Relaxed point defects in ZrTaC2 (R-3m)

Each is one defect in a periodic cell, named by the atoms that it adds and removes. Nearby atoms may have rearranged, and its site needn't be the most stable one. Unless it was free, the lattice is the bulk crystal's, which may come from another functional.

Cu in place of one Zr atom (C30CuTa15Zr14), relaxed in PBEsol:
60
Lattice="-4.8122 8.3349 0 8.0203 -0.9261 -5.2688 -8.0203 -0.9261 -5.2688" pbc="T T T"
Zr -1.582 0.888 -10.536
C -1.613 4.633 -9.15
C -1.605 -0.919 -9.119
C 1.609 -0.921 -9.113
C -0.002 1.842 -9.146
C -3.205 1.854 -9.148
C -4.808 4.623 -9.119
Ta -3.235 0.001 -7.879
Ta -0.003 -0.029 -7.924
Ta 3.239 0.008 -7.877
Ta -4.827 2.753 -7.88
Ta -1.619 2.764 -7.91
Ta -6.384 5.575 -7.929
Ta -3.244 5.567 -7.931
C -4.822 0.921 -6.652
C -1.608 0.928 -6.651
C 1.613 0.933 -6.653
C -6.418 3.693 -6.653
C -3.21 3.7 -6.652
C 0.005 3.708 -6.664
C -8.031 6.487 -6.655
C -1.591 6.489 -6.656
C -4.813 6.483 -6.65
Zr -1.609 -0.926 -5.269
Zr 1.609 -0.926 -5.268
Zr 4.872 -0.923 -5.269
Zr -6.447 1.808 -5.258
Zr -3.215 1.847 -5.251
Zr 0.004 1.855 -5.265
Zr 3.22 1.862 -5.254
Zr -8.032 4.621 -5.284
Zr -4.816 4.628 -5.272
Zr -1.597 4.636 -5.286
Zr 1.635 4.675 -5.28
Zr -9.684 7.405 -5.269
C -3.221 -0.006 -3.881
C 0 0 -3.888
C 3.219 -0.004 -3.882
C -4.818 2.775 -3.874
C -1.602 2.783 -3.885
C 1.605 2.79 -3.884
C -6.425 5.55 -3.885
C -3.204 5.555 -3.886
C 0.01 5.562 -3.885
Ta 0.015 3.73 -2.657
Ta -8.051 6.475 -2.661
Ta -1.577 6.482 -2.659
Ta -1.568 0.916 -2.607
Ta 1.572 0.908 -2.609
Ta -6.416 3.704 -2.634
Ta -3.193 3.718 -2.628
Ta -4.809 6.512 -2.614
C -3.199 1.849 -1.387
C -0.005 1.86 -1.418
C -4.81 4.64 -1.391
C -1.608 4.628 -1.39
C -6.421 7.404 -1.424
C -3.207 7.402 -1.419
Cu 0 0 0
Zr -3.231 5.594 -0.002

Cu in place of one Ta atom (C30CuTa14Zr15), relaxed in PBEsol:
60
Lattice="-4.8122 8.3349 0 8.0203 -0.9261 -5.2688 -8.0203 -0.9261 -5.2688" pbc="T T T"
C -0.01 1.847 -9.154
C -4.811 4.633 -9.16
C -1.612 4.626 -9.155
C -1.602 -0.93 -9.148
C 1.602 -0.927 -9.148
C -3.212 1.853 -9.148
Ta -3.209 -0.004 -7.883
Ta 0.004 -0.004 -7.894
Ta 3.213 0.008 -7.882
Ta -4.816 2.782 -7.912
Ta -1.603 2.782 -7.923
Ta -6.416 5.556 -7.904
Ta -3.209 5.557 -7.903
C -4.802 0.931 -6.653
C -1.6 0.925 -6.658
C 1.601 0.917 -6.654
C -6.414 3.706 -6.658
C -3.21 3.708 -6.659
C 0.003 3.705 -6.665
C -8.012 6.488 -6.651
C -1.612 6.485 -6.652
C -4.813 6.48 -6.646
Zr -6.416 1.852 -5.269
Zr -3.198 1.863 -5.258
Zr 0.009 1.875 -5.293
Zr -8.048 4.618 -5.299
Zr -1.582 4.627 -5.294
Zr 1.627 4.645 -5.312
Zr -4.785 -0.914 -5.238
Zr 4.79 -0.922 -5.244
Zr 3.199 1.829 -5.244
Zr -4.812 4.643 -5.238
Zr -6.396 7.403 -5.23
Zr -3.231 7.394 -5.226
C -3.204 0.002 -3.877
C 3.206 -0.001 -3.872
C -0.001 0.066 -3.893
C -4.814 2.776 -3.88
C -1.595 2.784 -3.884
C 1.607 2.787 -3.883
C -6.475 5.52 -3.901
C -3.157 5.523 -3.894
C 0.008 5.554 -3.885
Ta -0.005 3.697 -2.656
Ta -1.588 0.902 -2.632
Ta 1.582 0.899 -2.623
Ta -6.394 3.732 -2.645
Ta -3.224 3.728 -2.637
Ta -7.978 6.487 -2.636
Cu -4.812 6.483 -2.634
Ta -1.646 6.479 -2.632
C -3.217 1.846 -1.385
C 0.002 1.854 -1.389
C -4.811 4.565 -1.376
C -1.608 4.628 -1.392
C -6.468 7.442 -1.374
C -3.15 7.445 -1.368
Zr -1.614 2.768 -0.01
Zr -3.229 5.563 -0.039
Zr -4.812 8.322 -0.031

Cu in place of one C atom (C29CuTa15Zr15), relaxed in PBEsol:
60
Lattice="-4.8122 8.3349 0 8.0203 -0.9261 -5.2688 -8.0203 -0.9261 -5.2688" pbc="T T T"
Zr -4.812 6.483 -10.507
C 0.001 1.873 -9.173
C -1.583 4.619 -9.172
C -1.604 -0.922 -9.147
C 1.606 -0.924 -9.145
C -3.209 1.852 -9.148
C -4.813 4.627 -9.15
Ta 0 0.168 -7.992
Ta -6.566 5.467 -7.991
Ta -3.061 5.476 -7.992
Ta -3.194 -0.009 -7.902
Ta 3.196 -0.007 -7.9
Ta -4.814 2.8 -7.9
Ta -1.617 2.771 -7.895
Ta 1.611 2.801 -7.879
Ta 0.021 5.55 -7.886
C -4.809 0.929 -6.663
C -1.599 0.931 -6.658
C 1.606 0.932 -6.654
C -6.422 3.703 -6.666
C -3.207 3.703 -6.663
C 0.002 3.705 -6.654
C -8.022 6.481 -6.664
Cu -4.814 6.481 -6.661
C -1.603 6.479 -6.66
Zr -4.82 -0.921 -5.295
Zr 4.82 -0.919 -5.294
Zr -6.415 1.84 -5.298
Zr 0.002 1.842 -5.274
Zr -3.202 1.855 -5.28
Zr 3.212 1.867 -5.269
Zr -8.011 4.637 -5.279
Zr -1.613 4.631 -5.275
Zr 1.606 4.617 -5.279
Zr -1.696 -0.871 -5.166
Zr 1.697 -0.868 -5.167
Zr -4.81 4.524 -5.164
C -3.221 0.01 -3.869
C 0 0.006 -3.871
C 3.22 0.013 -3.871
C -4.808 2.763 -3.867
C -1.606 2.774 -3.88
C 1.603 2.775 -3.879
C -0.024 5.538 -3.903
C -6.415 5.557 -3.876
C -3.21 5.551 -3.874
Ta -1.588 0.94 -2.622
Ta 1.595 0.939 -2.625
Ta -3.193 3.704 -2.618
Ta -0.005 3.679 -2.637
Ta -4.814 6.486 -2.635
Ta -1.627 6.472 -2.618
C -3.21 1.854 -1.389
C -0.002 1.85 -1.384
C -4.811 4.632 -1.385
C -1.607 4.628 -1.388
C -6.411 7.408 -1.385
C -3.213 7.408 -1.385
Zr -1.615 2.78 -0.022
Zr -3.218 5.545 -0.015
